Relaxed structures from a DFT study of these cases:
- the reaction La(HCOO)2* + HCOOH(g) → La(HCOO)3* + H* (on O) at a top La atom (originally bonded to 6 O) on bare hexagonal La2O3(0001)
- the reaction La(HCOO)3* + 3 H* (on O) → La vacancy holding 3 H + La(HCOO)3(g) at a top La atom (originally bonded to 6 O) on bare hexagonal La2O3(0001)
- the reaction La* + 3 HCOOH(g) → La vacancy holding 3 H + La(HCOO)3(g) at a top La atom (originally bonded to 6 O) on bare hexagonal La2O3(0001)
- the etch reaction 1/2 La2O3(s) + 3 HCOOH(g) → La(HCOO)3(g) + 1.5 H2O(g) of bulk La2O3 (P-3m1)
- a top La atom (originally bonded to 6 O) carrying 2 HCOO (the surface has 2 H on its O atoms) on bare hexagonal La2O3(0001)
- a top La atom (originally bonded to 6 O) carrying 3 HCOO (the surface has 3 H on its O atoms) on bare hexagonal La2O3(0001)

They can include metastable forms and reference structures, such as a clean host or a free molecule. Learned potentials proposed many of the starting structures, and made any amorphous part.

A slab (C3H6La36O60), relaxed in r2SCAN+rVV10 with the first 45 atoms held:
105
Lattice="11.7859 0 0 -5.893 10.2069 0 0 0 30" pbc="T T F"
O 1.963 1.134 6
O 5.891 1.134 6
O 9.82 1.134 6
O -0.001 4.536 6
O 3.927 4.536 6
O 7.856 4.536 6
O -1.966 7.938 6
O 1.963 7.938 6
O 5.891 7.938 6
La -0.001 2.267 6.603
La 3.928 2.267 6.603
La 7.856 2.267 6.603
La -1.965 5.67 6.603
La 1.963 5.67 6.603
La 5.892 5.67 6.603
La -3.93 9.072 6.603
La -0.001 9.072 6.603
La 3.928 9.072 6.603
O 3.926 0 8.106
O 7.855 0 8.106
O 11.784 0 8.106
O 1.962 3.402 8.106
O 5.891 3.402 8.106
O 9.819 3.402 8.106
O -0.002 6.805 8.106
O 3.926 6.805 8.106
O 7.855 6.805 8.106
La 1.96 1.131 9.585
La 5.888 1.131 9.585
La 9.817 1.131 9.585
La -0.005 4.533 9.585
La 3.924 4.533 9.585
La 7.853 4.533 9.585
La -1.969 7.936 9.585
La 1.96 7.936 9.585
La 5.888 7.936 9.585
O -0.004 2.265 10.241
O 3.924 2.265 10.241
O 7.853 2.265 10.241
O -1.968 5.668 10.241
O 1.96 5.668 10.241
O 5.889 5.668 10.241
O -3.933 9.07 10.241
O -0.004 9.07 10.241
O 3.924 9.07 10.241
O 1.972 1.096 11.969
O 5.888 1.144 12.033
O 3.907 4.542 11.993
O 0.06 4.611 12.031
O -2.074 7.928 12.009
O 5.924 7.983 12.046
O 1.964 7.921 12.119
O 9.762 1.1 12.238
O 7.911 4.438 12.171
La 7.799 2.211 12.747
La 0.054 2.316 12.728
La 3.895 2.283 12.69
La -1.917 5.674 12.711
La 5.893 5.657 12.681
La -0.091 9.04 12.695
La -3.943 9.115 12.676
La 2.024 5.67 12.755
La 3.941 8.991 12.754
O 4.362 6.621 14.134
O 3.878 0.16 14.336
O 0.189 0.408 14.32
O 2.08 3.105 14.282
O 5.503 3.412 14.332
O 7.859 6.685 14.296
O -0.428 7.01 14.3
O -1.381 3.503 14.376
O 1.231 9.928 14.403
O 1.949 5.893 15.214
O 3.804 9.186 15.166
O 7.975 2.349 15.343
La 1.998 1.075 15.695
La 5.913 1.223 15.687
La 9.955 1.178 15.69
La 3.91 4.651 15.715
La 7.809 4.665 15.685
La -0.005 4.732 15.848
La -2.129 7.85 15.756
La 5.777 7.882 15.776
La 1.821 8.126 15.845
O -4.022 9.027 16.234
O 5.897 5.641 16.469
O -2.076 5.65 16.5
O 3.901 2.314 16.806
O -0.322 9.157 16.839
O 0.027 2.358 16.857
O 8.114 0.266 17.391
O 3.793 7.761 17.624
O 5.056 9.603 17.734
H 0.152 2.281 17.809
H 4.034 2.38 17.758
O 2.042 4.644 17.777
O 0.85 6.536 17.806
H -0.246 9.078 17.796
O 6.561 1.662 18.178
C 4.214 8.804 18.211
C 7.56 0.934 18.321
C 1.687 5.733 18.304
H 3.824 9.001 19.226
H 8.008 0.851 19.331
H 2.138 6.004 19.275

A slab (C3H6La36O60), relaxed in r2SCAN+rVV10 with the first 45 atoms held:
105
Lattice="11.7859 0 0 -5.893 10.2069 0 0 0 30" pbc="T T F"
O 1.963 1.134 6
O 5.891 1.134 6
O 9.82 1.134 6
O -0.001 4.536 6
O 3.927 4.536 6
O 7.856 4.536 6
O -1.966 7.938 6
O 1.963 7.938 6
O 5.891 7.938 6
La -0.001 2.267 6.603
La 3.928 2.267 6.603
La 7.856 2.267 6.603
La -1.965 5.67 6.603
La 1.963 5.67 6.603
La 5.892 5.67 6.603
La -3.93 9.072 6.603
La -0.001 9.072 6.603
La 3.928 9.072 6.603
O 3.926 0 8.106
O 7.855 0 8.106
O 11.784 0 8.106
O 1.962 3.402 8.106
O 5.891 3.402 8.106
O 9.819 3.402 8.106
O -0.002 6.805 8.106
O 3.926 6.805 8.106
O 7.855 6.805 8.106
La 1.96 1.131 9.585
La 5.888 1.131 9.585
La 9.817 1.131 9.585
La -0.005 4.533 9.585
La 3.924 4.533 9.585
La 7.853 4.533 9.585
La -1.969 7.936 9.585
La 1.96 7.936 9.585
La 5.888 7.936 9.585
O -0.004 2.265 10.241
O 3.924 2.265 10.241
O 7.853 2.265 10.241
O -1.968 5.668 10.241
O 1.96 5.668 10.241
O 5.889 5.668 10.241
O -3.933 9.07 10.241
O -0.004 9.07 10.241
O 3.924 9.07 10.241
O 1.976 1.093 11.964
O 5.887 1.146 12.033
O 3.905 4.539 11.976
O 0.052 4.614 12.036
O -2.058 7.944 11.997
O 5.914 7.983 12.049
O 1.973 7.918 12.117
O 7.906 4.45 12.182
O 9.754 1.083 12.257
La 7.797 2.21 12.733
La 0.056 2.311 12.715
La 3.893 2.29 12.692
La -1.92 5.695 12.698
La 2.03 5.66 12.75
La 5.876 5.65 12.681
La -0.07 9.046 12.7
La -3.942 9.11 12.674
La 3.939 8.976 12.78
O 4.328 6.611 14.114
O 3.912 0.167 14.344
O 0.196 0.403 14.291
O 2.029 3.097 14.252
O 5.48 3.422 14.318
O -1.459 3.49 14.336
O 7.872 6.747 14.278
O -0.432 7.034 14.298
O 1.344 9.945 14.374
O 1.921 5.856 15.196
O 3.895 9.139 15.298
O 7.934 2.334 15.363
La 9.902 1.181 15.602
La 7.845 4.649 15.605
La 1.99 1.099 15.677
La 5.897 1.219 15.665
La -0.03 4.711 15.792
La 3.916 4.714 15.77
La 5.846 7.845 15.773
La -2.112 7.86 15.778
La 1.852 8.09 15.843
O -4.003 9.071 16.256
O 5.973 5.595 16.419
O -2.075 5.648 16.461
O -0.042 2.274 16.831
O 3.911 2.341 16.804
O -0.26 9.164 16.807
O 3.639 7.021 17.376
O 8.345 0.191 17.468
H 0.145 2.392 17.769
H 4.017 2.364 17.762
O 1.771 4.521 17.785
O 0.729 6.501 17.763
H -0.197 9.149 17.768
O 6.633 1.471 18.138
O 5.23 8.329 18.235
C 7.694 0.851 18.339
C 1.471 5.634 18.299
C 4.223 7.618 18.347
H 1.87 5.854 19.307
H 8.113 0.863 19.364
H 3.779 7.475 19.351

A slab (C3H6La36O60), relaxed in r2SCAN+rVV10 with the first 45 atoms held:
105
Lattice="11.7859 0 0 -5.893 10.2069 0 0 0 30" pbc="T T F"
O 1.963 1.134 6
O 5.891 1.134 6
O 9.82 1.134 6
O -0.001 4.536 6
O 3.927 4.536 6
O 7.856 4.536 6
O -1.966 7.938 6
O 1.963 7.938 6
O 5.891 7.938 6
La -0.001 2.267 6.603
La 3.928 2.267 6.603
La 7.856 2.267 6.603
La -1.965 5.67 6.603
La 1.963 5.67 6.603
La 5.892 5.67 6.603
La -3.93 9.072 6.603
La -0.001 9.072 6.603
La 3.928 9.072 6.603
O 3.926 0 8.106
O 7.855 0 8.106
O 11.784 0 8.106
O 1.962 3.402 8.106
O 5.891 3.402 8.106
O 9.819 3.402 8.106
O -0.002 6.805 8.106
O 3.926 6.805 8.106
O 7.855 6.805 8.106
La 1.96 1.131 9.585
La 5.888 1.131 9.585
La 9.817 1.131 9.585
La -0.005 4.533 9.585
La 3.924 4.533 9.585
La 7.853 4.533 9.585
La -1.969 7.936 9.585
La 1.96 7.936 9.585
La 5.888 7.936 9.585
O -0.004 2.265 10.241
O 3.924 2.265 10.241
O 7.853 2.265 10.241
O -1.968 5.668 10.241
O 1.96 5.668 10.241
O 5.889 5.668 10.241
O -3.933 9.07 10.241
O -0.004 9.07 10.241
O 3.924 9.07 10.241
O 1.978 1.095 11.963
O 5.887 1.147 12.033
O 3.906 4.538 11.976
O 0.051 4.613 12.039
O -2.057 7.944 11.996
O 5.913 7.981 12.046
O 1.973 7.918 12.118
O 7.907 4.451 12.192
O 9.757 1.083 12.256
La 7.798 2.208 12.734
La 0.058 2.309 12.714
La 3.893 2.29 12.692
La -1.917 5.698 12.697
La 5.873 5.653 12.68
La -0.069 9.048 12.7
La -3.945 9.108 12.675
La 2.03 5.662 12.751
La 3.939 8.976 12.78
O 4.318 6.615 14.106
O 3.912 0.164 14.347
O 0.205 0.385 14.287
O 2.026 3.095 14.254
O 5.476 3.418 14.32
O -1.455 3.478 14.34
O 7.872 6.764 14.277
O -0.423 7.046 14.294
O 1.354 9.955 14.368
O 1.919 5.851 15.198
O 3.895 9.14 15.302
O 7.931 2.341 15.371
La 9.897 1.183 15.601
La 7.845 4.655 15.597
La 1.992 1.098 15.679
La 5.9 1.221 15.667
La -0.028 4.704 15.797
La 3.915 4.713 15.77
La -2.11 7.866 15.776
La 5.849 7.854 15.772
La 1.852 8.088 15.835
O -3.999 9.074 16.269
O 5.974 5.6 16.41
O -2.071 5.648 16.451
O -0.044 2.268 16.833
O 3.912 2.342 16.804
O -0.255 9.163 16.804
O 3.64 7.018 17.372
O 8.34 0.199 17.467
H 0.137 2.378 17.772
H 4.017 2.359 17.762
O 1.774 4.519 17.783
O 0.731 6.499 17.764
H -0.193 9.147 17.765
O 6.624 1.47 18.142
O 5.23 8.323 18.233
C 7.687 0.853 18.341
C 1.473 5.631 18.299
C 4.224 7.61 18.344
H 1.873 5.849 19.307
H 3.784 7.46 19.349
H 8.107 0.863 19.365

A slab (C3H6La36O60), relaxed in r2SCAN+rVV10 with the first 45 atoms held:
105
Lattice="11.7859 0 0 -5.893 10.2069 0 0 0 30" pbc="T T F"
O 1.963 1.134 6
O 5.891 1.134 6
O 9.82 1.134 6
O -0.001 4.536 6
O 3.927 4.536 6
O 7.856 4.536 6
O -1.966 7.938 6
O 1.963 7.938 6
O 5.891 7.938 6
La -0.001 2.267 6.603
La 3.928 2.267 6.603
La 7.856 2.267 6.603
La -1.965 5.67 6.603
La 1.963 5.67 6.603
La 5.892 5.67 6.603
La -3.93 9.072 6.603
La -0.001 9.072 6.603
La 3.928 9.072 6.603
O 3.926 0 8.106
O 7.855 0 8.106
O 11.784 0 8.106
O 1.962 3.402 8.106
O 5.891 3.402 8.106
O 9.819 3.402 8.106
O -0.002 6.805 8.106
O 3.926 6.805 8.106
O 7.855 6.805 8.106
La 1.96 1.131 9.585
La 5.888 1.131 9.585
La 9.817 1.131 9.585
La -0.005 4.533 9.585
La 3.924 4.533 9.585
La 7.853 4.533 9.585
La -1.969 7.936 9.585
La 1.96 7.936 9.585
La 5.888 7.936 9.585
O -0.004 2.265 10.241
O 3.924 2.265 10.241
O 7.853 2.265 10.241
O -1.968 5.668 10.241
O 1.96 5.668 10.241
O 5.889 5.668 10.241
O -3.933 9.07 10.241
O -0.004 9.07 10.241
O 3.924 9.07 10.241
O 5.901 1.044 12.032
O 1.945 1.119 11.959
O 9.881 1.199 11.994
O 0.003 4.497 12.041
O 5.91 7.93 12.044
O -1.973 7.961 11.986
O 7.771 4.544 12.147
O 1.922 7.919 12.128
O 3.932 4.61 12.269
La 3.925 2.212 12.703
La 7.841 2.21 12.697
La 0.064 2.258 12.668
La -1.981 5.696 12.664
La 5.893 5.737 12.738
La -0.046 9.02 12.748
La -3.904 9.086 12.699
La 3.927 9.136 12.692
La 1.863 5.673 12.804
O -0.397 6.544 14.13
O 3.682 0.129 14.244
O 2.073 3.081 14.158
O 8.293 0.256 14.289
O 5.957 2.961 14.291
O 9.693 3.372 14.339
O -3.744 7.078 14.295
O 3.98 7.467 14.395
O 5.909 10.164 14.352
O 0.158 9.023 15.201
O 1.988 5.671 15.333
O 5.909 5.586 15.46
La 3.906 4.431 15.629
La 7.929 4.537 15.576
La 2.011 1.217 15.741
La 9.945 1.228 15.658
La 5.908 7.903 15.69
La 5.81 1.079 15.766
La -0.079 4.623 15.798
La -1.83 7.847 15.764
La 2.113 7.963 15.841
O 0.045 2.338 16.281
O -2.118 5.637 16.434
O 3.929 2.323 16.471
O -3.917 9.063 16.724
O 7.878 2.365 16.76
O 4.045 9.281 16.851
O 0.319 6.996 17.401
O 3.789 6.316 17.476
H 7.843 2.103 17.687
H -3.785 9.052 17.679
O -1.208 9.611 17.69
H 4.173 9.17 17.799
O 0.981 10.026 17.861
O 5.707 7.227 18.183
O 0.55 4.954 18.269
C -0.107 9.569 18.303
C 0.499 6.185 18.375
C 4.676 6.549 18.356
H -0.103 9.117 19.313
H 4.507 6.111 19.359
H 0.614 6.639 19.378

A slab (C3H6La36O60), relaxed in r2SCAN+rVV10 with the first 45 atoms held:
105
Lattice="11.7859 0 0 -5.893 10.2069 0 0 0 30" pbc="T T F"
O 1.963 1.134 6
O 5.891 1.134 6
O 9.82 1.134 6
O -0.001 4.536 6
O 3.927 4.536 6
O 7.856 4.536 6
O -1.966 7.938 6
O 1.963 7.938 6
O 5.891 7.938 6
La -0.001 2.267 6.603
La 3.928 2.267 6.603
La 7.856 2.267 6.603
La -1.965 5.67 6.603
La 1.963 5.67 6.603
La 5.892 5.67 6.603
La -3.93 9.072 6.603
La -0.001 9.072 6.603
La 3.928 9.072 6.603
O 3.926 0 8.106
O 7.855 0 8.106
O 11.784 0 8.106
O 1.962 3.402 8.106
O 5.891 3.402 8.106
O 9.819 3.402 8.106
O -0.002 6.805 8.106
O 3.926 6.805 8.106
O 7.855 6.805 8.106
La 1.96 1.131 9.585
La 5.888 1.131 9.585
La 9.817 1.131 9.585
La -0.005 4.533 9.585
La 3.924 4.533 9.585
La 7.853 4.533 9.585
La -1.969 7.936 9.585
La 1.96 7.936 9.585
La 5.888 7.936 9.585
O -0.004 2.265 10.241
O 3.924 2.265 10.241
O 7.853 2.265 10.241
O -1.968 5.668 10.241
O 1.96 5.668 10.241
O 5.889 5.668 10.241
O -3.933 9.07 10.241
O -0.004 9.07 10.241
O 3.924 9.07 10.241
O 1.98 1.092 11.966
O 5.876 1.137 12.034
O 3.914 4.543 12.002
O 0.054 4.615 12.032
O -2.081 7.915 12.021
O 5.929 7.977 12.045
O 7.909 4.457 12.138
O 1.953 7.926 12.136
O 9.774 1.099 12.251
La 7.799 2.224 12.717
La 0.071 2.316 12.721
La 3.894 2.281 12.696
La -1.93 5.666 12.732
La 2.025 5.668 12.747
La 5.9 5.665 12.699
La -0.109 9.043 12.704
La -3.947 9.117 12.681
La 3.946 8.984 12.754
O 4.34 6.648 14.128
O 3.861 0.171 14.348
O 0.199 0.369 14.307
O 2.093 3.087 14.288
O -0.451 7.024 14.345
O 5.481 3.415 14.378
O -1.303 3.48 14.388
O 7.836 6.651 14.355
O 1.172 9.915 14.445
O 8.002 2.362 15.149
O 1.923 5.876 15.203
O 3.752 9.209 15.165
La 9.962 1.209 15.624
La 2.001 1.06 15.701
La 5.93 1.256 15.695
La 3.88 4.639 15.717
La 7.728 4.623 15.834
La -2.157 7.82 15.801
La 5.738 7.907 15.796
La 1.781 8.095 15.813
La -0.021 4.716 15.877
O -4.042 9.017 16.279
O -2.106 5.616 16.54
O 5.813 5.693 16.501
O 3.897 2.294 16.843
O 0.024 2.351 16.861
O -0.3 9.18 16.874
O 7.985 0.739 17.49
O 3.697 7.903 17.663
O 4.965 9.743 17.705
H 0.085 2.175 17.806
H 3.903 2.472 17.79
O 6.979 2.713 17.787
O 2.09 4.658 17.789
O 0.844 6.515 17.812
H -0.197 9.054 17.824
C 7.76 1.798 18.145
C 4.109 8.972 18.204
C 1.701 5.736 18.314
H 8.299 1.926 19.105
H 3.688 9.232 19.192
H 2.138 6.018 19.288
